Relaxed structures: I4/mcm Pt3Ge(101) on P42/mnm MoO2(100)

1 cell of Pt3Ge(101) on 2 of MoO2(100), with [010] along [001]; the film is strained by +1.3% and −1.9% in the plane and +0.9% along its normal. The learned potential PET-MAD placed the film on the substrate, for up to three pairs of terminations. DFT then relaxed up to 6 Å on each side of the interface, with the rest of the substrate held and the rest of the film rigid, and the same atoms of each slab alone.

The interface (6 Ge, 10 Mo, 20 O and 18 Pt atoms), relaxed in r2SCAN+rVV10:
54
Lattice="-5.4114 0 0 -2.7057 -4.912 0 0 0 38.4" pbc="T T F"
O -6.77 -4.74 6.512
O -4.064 -4.74 6.512
Mo -5.415 -4.893 7.852
Mo -2.71 -4.893 7.852
O -4.06 -1.136 8.724
O -1.354 -1.136 8.724
O -5.411 -3.515 9.095
O -2.705 -3.515 9.095
Mo -6.765 -2.469 10.268
Mo -4.059 -2.469 10.268
O -5.412 -1.381 11.271
O -2.707 -1.381 11.271
O -6.764 -3.844 11.593
O -4.058 -3.844 11.593
Mo -2.706 0 12.684
Mo 0 0 12.684
O -4.03 -1.122 13.675
O -1.377 -1.101 13.672
O -2.696 -3.602 14.076
O -5.409 -3.508 14.136
Mo -1.489 -2.412 15.123
Mo -3.936 -2.475 15.155
O -5.385 -1.354 16.002
O -2.734 -1.196 16.076
O -6.79 -3.664 16.627
O -4.028 -3.804 16.671
Mo -5.28 -0.063 17.519
Mo -5.566 -4.891 17.598
O -1.357 -1.169 18.222
O -4.056 -1.456 18.313
Ge -4.26 -2.063 20.023
Pt -2.748 -4.014 20.096
Pt -5.493 -4.202 20.171
Pt -1.261 -1.578 20.233
Pt -3.29 -1.33 22.185
Ge -7.038 -4.056 22.486
Pt -4.111 -4.05 22.65
Pt -5.913 -1.859 22.741
Pt -2.542 -2.807 24.57
Pt -4.268 -0.586 24.789
Ge -1.476 -0.596 24.761
Pt -5.257 -3.244 25.075
Pt -3.239 -4.452 26.821
Ge -4.244 -2.186 27.092
Pt -1.54 -2.186 27.096
Pt -5.958 -4.833 27.355
Pt -5.268 -0.996 29.071
Pt -4.313 -3.66 29.255
Ge -6.838 -3.737 29.512
Pt -2.467 -1.5 29.628
Pt -5.852 -2.532 31.472
Pt -4.088 -0.34 31.551
Pt -3.23 -3.192 31.732
Ge -1.641 -0.415 31.858

The strained slab of I4/mcm Pt3Ge(101) alone (6 Ge and 18 Pt atoms), relaxed in r2SCAN+rVV10:
24
Lattice="-5.4114 0 0 -2.7057 -4.912 0 0 0 25.6" pbc="T T F"
Ge -4.177 -2.376 6.923
Pt -5.313 -4.508 6.989
Pt -1.732 -2.389 7.163
Pt -5.343 -0.23 7.258
Ge -7.038 -3.91 9.184
Pt -3.291 -1.251 9.165
Pt -4.213 -3.968 9.443
Pt -5.932 -1.696 9.672
Pt -2.533 -2.934 11.371
Pt -4.239 -0.641 11.703
Ge -1.586 -0.634 11.651
Pt -5.263 -3.259 11.911
Pt -3.245 -4.466 13.658
Ge -4.25 -2.201 13.928
Pt -1.545 -2.201 13.932
Pt -5.963 -4.848 14.191
Pt -5.273 -1.011 15.908
Pt -4.319 -3.675 16.091
Ge -6.844 -3.752 16.348
Pt -2.473 -1.514 16.465
Pt -5.858 -2.546 18.308
Pt -4.094 -0.355 18.388
Pt -3.235 -3.207 18.569
Ge -1.647 -0.43 18.694
